Relaxed structures: monolayer ZrSe3 on Cd(0001)

The learned potential PET-MAD placed the sheet on the contact. DFT then relaxed the sheet and the contact's outer planes.

The sheet on a slab of the contact (Cd44Se24Zr8), relaxed in r2SCAN+rVV10:
76
Lattice="7.5221 0 0 0 10.8965 0 0 0 32.1268" pbc="T T F"
Cd 5.926 0.33 7.149
Cd 1.14 1.321 7.149
Cd 3.875 2.311 7.149
Cd 6.61 3.302 7.149
Cd 1.823 4.293 7.149
Cd 4.559 5.283 7.149
Cd 7.294 6.274 7.149
Cd 2.507 7.264 7.149
Cd 5.243 8.255 7.149
Cd 0.456 9.245 7.149
Cd 3.191 10.236 7.149
Cd 0 0 9.99
Cd 2.735 0.991 9.99
Cd 5.471 1.981 9.99
Cd 0.684 2.972 9.99
Cd 3.419 3.962 9.99
Cd 6.155 4.953 9.99
Cd 1.368 5.944 9.99
Cd 4.103 6.934 9.99
Cd 6.838 7.925 9.99
Cd 2.052 8.915 9.99
Cd 4.787 9.906 9.99
Cd 5.926 0.33 12.799
Cd 1.14 1.321 12.799
Cd 3.875 2.311 12.799
Cd 6.61 3.302 12.799
Cd 1.823 4.293 12.799
Cd 4.559 5.283 12.799
Cd 7.294 6.274 12.799
Cd 2.507 7.264 12.799
Cd 5.243 8.255 12.799
Cd 0.456 9.245 12.799
Cd 3.191 10.236 12.799
Cd 0.006 10.876 15.472
Cd 0.666 2.973 15.571
Cd 3.422 3.924 15.619
Cd 4.095 6.907 15.597
Cd 6.86 7.884 15.563
Cd 4.793 9.857 15.821
Cd 2.718 0.975 15.891
Cd 5.468 1.912 15.916
Cd 2.047 8.916 15.941
Cd 6.139 4.913 15.96
Cd 1.372 5.93 15.955
Se 5.64 9.402 18.843
Se 1.924 1.066 18.859
Se 5.668 1.102 18.887
Se 1.906 3.919 18.894
Se 5.666 3.948 18.896
Se 1.877 6.507 18.883
Se 5.64 6.537 18.892
Se 1.892 9.358 18.884
Zr 0.014 10.678 20.435
Zr 3.783 10.677 20.449
Zr 0.013 5.227 20.464
Zr 3.773 5.227 20.456
Se 0.021 2.499 21.457
Se 3.781 2.501 21.46
Se 0.008 7.955 21.453
Se 3.773 7.952 21.454
Se 1.895 5.227 22.448
Se 5.651 5.225 22.448
Se 1.893 10.673 22.429
Se 5.664 10.675 22.433
Zr 1.9 2.499 23.434
Zr 5.661 2.499 23.435
Zr 5.652 7.95 23.431
Zr 1.891 7.952 23.43
Se 0.011 6.766 25.047
Se 0.021 1.316 25.056
Se 3.782 1.316 25.056
Se 0.021 3.677 25.058
Se 3.781 3.676 25.06
Se 3.771 6.774 25.056
Se 0.011 9.127 25.058
Se 3.771 9.134 25.051

The sheet on a slab of the contact (Cd55Se24Zr8), relaxed in r2SCAN+rVV10:
87
Lattice="7.5221 0 0 0 10.8965 0 0 0 35.0153" pbc="T T F"
Cd 0 0 7.251
Cd 2.735 0.991 7.251
Cd 5.471 1.981 7.251
Cd 0.684 2.972 7.251
Cd 3.419 3.962 7.251
Cd 6.155 4.953 7.251
Cd 1.368 5.944 7.251
Cd 4.103 6.934 7.251
Cd 6.838 7.925 7.251
Cd 2.052 8.915 7.251
Cd 4.787 9.906 7.251
Cd 5.926 0.33 10.074
Cd 1.14 1.321 10.074
Cd 3.875 2.311 10.074
Cd 6.61 3.302 10.074
Cd 1.823 4.293 10.074
Cd 4.559 5.283 10.074
Cd 7.294 6.274 10.074
Cd 2.507 7.264 10.074
Cd 5.243 8.255 10.074
Cd 0.456 9.245 10.074
Cd 3.191 10.236 10.074
Cd 0 0 12.851
Cd 2.735 0.991 12.851
Cd 5.471 1.981 12.851
Cd 0.684 2.972 12.851
Cd 3.419 3.962 12.851
Cd 6.155 4.953 12.851
Cd 1.368 5.944 12.851
Cd 4.103 6.934 12.851
Cd 6.838 7.925 12.851
Cd 2.052 8.915 12.851
Cd 4.787 9.906 12.851
Cd 5.926 0.33 15.663
Cd 1.14 1.321 15.663
Cd 3.875 2.311 15.663
Cd 6.61 3.302 15.663
Cd 1.823 4.293 15.663
Cd 4.559 5.283 15.663
Cd 7.294 6.274 15.663
Cd 2.507 7.264 15.663
Cd 5.243 8.255 15.663
Cd 0.456 9.245 15.663
Cd 3.191 10.236 15.663
Cd 6.175 4.934 18.328
Cd 2.741 0.967 18.449
Cd 5.505 1.944 18.432
Cd 6.834 7.924 18.431
Cd 2.068 8.874 18.494
Cd 3.436 3.914 18.697
Cd 0.694 2.971 18.818
Cd 1.363 5.929 18.776
Cd 4.113 6.863 18.794
Cd 4.785 9.869 18.838
Cd 0.02 10.885 18.817
Se 0.563 0.583 21.732
Se 4.326 0.613 21.738
Se 0.576 3.416 21.736
Se 4.323 3.462 21.687
Se 0.609 6.04 21.707
Se 4.352 6.077 21.735
Se 0.596 8.876 21.739
Se 4.353 8.907 21.747
Zr 2.468 4.745 23.295
Zr 6.22 4.747 23.279
Zr 2.461 10.193 23.303
Zr 6.223 10.193 23.308
Se 2.46 2.021 24.303
Se 6.215 2.025 24.301
Se 2.468 7.468 24.308
Se 6.231 7.465 24.304
Se 0.578 4.743 25.273
Se 4.349 4.744 25.278
Se 0.581 10.193 25.294
Se 4.341 10.192 25.294
Zr 0.577 2.022 26.276
Zr 4.339 2.02 26.278
Zr 0.587 7.466 26.28
Zr 4.349 7.466 26.28
Se 2.457 0.845 27.903
Se 6.22 0.843 27.901
Se 2.457 3.202 27.899
Se 6.219 3.201 27.902
Se 2.468 6.285 27.903
Se 6.229 6.285 27.905
Se 2.468 8.642 27.906
Se 6.23 8.643 27.905
